Relaxed structures: F-43m ZnTe(110) on P3121 Te(10-10)

3 cells of ZnTe(110) on 3 of Te(10-10), with [1-1-2] along [1-21-3]; the film is strained by +3.8% and −2.2% in the plane and −0.9% along its normal. The learned potential PET-MAD placed the film on the substrate, for up to three pairs of terminations. DFT then relaxed up to 6 Å on each side of the interface, with the rest of the substrate held and the rest of the film rigid, and the same atoms of each slab alone.

The interface (81 Te and 27 Zn atoms), relaxed in r2SCAN+rVV10:
108
Lattice="4.4666 5.9503 0 -8.9331 5.9503 0 0 0 56" pbc="T T F"
Te -6.184 5.838 7.097
Te -1.718 5.838 7.097
Te 2.749 5.838 7.097
Te 1.069 1.902 8.01
Te -3.398 7.852 8.01
Te 1.069 7.852 8.01
Te -1.65 3.876 9.122
Te 2.817 3.876 9.122
Te -1.65 9.826 9.122
Te -8.361 5.936 11.018
Te -3.894 5.936 11.018
Te 0.573 5.936 11.018
Te -1.185 1.983 12.031
Te -5.651 7.934 12.031
Te -1.185 7.934 12.031
Te -3.874 3.967 13.057
Te 0.592 3.967 13.057
Te -3.874 9.917 13.057
Te -6.107 5.95 14.873
Te -1.641 5.95 14.873
Te 2.826 5.95 14.873
Te 1.048 1.983 15.899
Te -3.418 7.934 15.899
Te 1.048 7.934 15.899
Te -1.641 3.967 16.925
Te 2.826 3.967 16.925
Te -1.641 9.917 16.925
Te -8.341 5.95 18.741
Te -3.874 5.95 18.741
Te 0.592 5.95 18.741
Te -1.185 1.983 19.767
Te -5.651 7.934 19.767
Te -1.185 7.934 19.767
Te -3.874 3.967 20.794
Te 0.592 3.967 20.794
Te -3.874 9.917 20.794
Te -6.107 5.95 22.609
Te -1.641 5.95 22.609
Te 2.826 5.95 22.609
Te 1.048 1.983 23.636
Te -3.418 7.934 23.636
Te 1.048 7.934 23.636
Te -1.641 3.989 24.635
Te 2.823 3.987 24.648
Te -1.63 9.936 24.642
Te 0.519 6.004 26.424
Te -8.368 5.968 26.543
Te -3.879 6.031 26.494
Te -1.306 1.984 27.484
Te -1.279 7.976 27.489
Te -5.755 7.96 27.554
Te -3.883 3.974 28.39
Te 0.414 4.04 28.406
Te -4.067 9.984 28.554
Te 0.015 6.859 31.45
Te -5.989 4.883 31.545
Te 1.509 2.86 31.579
Zn -4.022 3.338 32.166
Zn 1.936 5.32 32.197
Zn -5.48 7.282 32.261
Zn -1.312 6.455 33.691
Zn 0.117 2.476 33.765
Te -2.106 3.942 33.805
Te 3.837 5.911 33.843
Te -3.556 7.9 33.846
Zn -2.85 10.435 33.755
Te 1.594 2.926 35.934
Zn -3.608 3.472 35.946
Te -5.848 4.913 35.934
Te 0.102 6.9 35.914
Zn 2.328 5.45 35.967
Zn -5.098 7.43 35.958
Zn 0.114 2.476 38.073
Te -2.115 3.926 38.072
Te 3.84 5.91 38.072
Zn -1.375 6.443 38.073
Te -3.604 7.893 38.072
Zn -2.864 10.41 38.073
Te 1.607 2.934 40.205
Zn -3.608 3.468 40.205
Te -5.838 4.918 40.205
Zn 2.347 5.452 40.205
Te 0.118 6.901 40.205
Zn -5.097 7.435 40.205
Zn 0.114 2.476 42.338
Te -2.115 3.926 42.337
Te 3.84 5.91 42.337
Zn -1.375 6.443 42.338
Te -3.604 7.893 42.337
Zn -2.864 10.41 42.338
Zn -3.618 3.467 44.442
Zn 2.337 5.451 44.442
Zn -5.107 7.434 44.442
Te 1.594 2.932 44.48
Te -5.851 4.915 44.48
Te 0.105 6.898 44.48
Te -2.107 3.938 46.57
Te 3.849 5.921 46.57
Te -3.596 7.905 46.57
Zn 0.129 2.489 46.671
Zn -1.36 6.456 46.671
Zn -2.848 10.423 46.671
Zn -4.051 3.334 48.158
Zn 1.905 5.318 48.158
Zn -5.54 7.301 48.158
Te 1.474 2.896 48.894
Te -5.971 4.88 48.894
Te -0.015 6.863 48.894

The strained slab of F-43m ZnTe(110) alone (27 Te and 27 Zn atoms), relaxed in r2SCAN+rVV10:
54
Lattice="4.4666 5.9503 0 -8.9331 5.9503 0 0 0 30.72" pbc="T T F"
Te 1.468 2.896 6.672
Te -5.976 4.88 6.673
Te -0.02 6.863 6.673
Zn -4.059 3.334 7.408
Zn 1.897 5.316 7.407
Zn -5.548 7.3 7.407
Zn 0.125 2.489 8.895
Zn -1.365 6.456 8.895
Zn -2.853 10.424 8.896
Te -2.111 3.938 8.996
Te 3.844 5.922 8.995
Te -3.599 7.906 8.995
Te 1.59 2.934 11.083
Zn -3.621 3.468 11.123
Te -5.853 4.917 11.083
Zn 2.334 5.452 11.123
Te 0.102 6.9 11.082
Zn -5.11 7.436 11.123
Zn 0.115 2.478 13.227
Te -2.114 3.928 13.226
Te 3.841 5.912 13.226
Zn -1.373 6.445 13.227
Te -3.603 7.895 13.226
Zn -2.862 10.412 13.227
Te 1.608 2.937 15.359
Zn -3.607 3.47 15.36
Te -5.836 4.92 15.359
Zn 2.349 5.454 15.36
Te 0.119 6.904 15.359
Zn -5.096 7.437 15.36
Zn 0.115 2.478 17.492
Te -2.114 3.928 17.492
Te 3.841 5.912 17.492
Zn -1.373 6.445 17.492
Te -3.603 7.895 17.492
Zn -2.862 10.412 17.492
Te 1.595 2.934 19.634
Zn -3.617 3.47 19.597
Te -5.849 4.917 19.634
Zn 2.339 5.453 19.597
Te 0.106 6.901 19.634
Zn -5.106 7.436 19.597
Te -2.106 3.94 21.724
Te 3.85 5.923 21.724
Te -3.594 7.907 21.724
Zn 0.131 2.491 21.826
Zn -1.358 6.458 21.826
Zn -2.847 10.425 21.826
Zn -4.05 3.336 23.312
Zn 1.906 5.32 23.312
Zn -5.538 7.303 23.312
Te 1.475 2.899 24.048
Te -5.969 4.882 24.048
Te -0.014 6.865 24.048
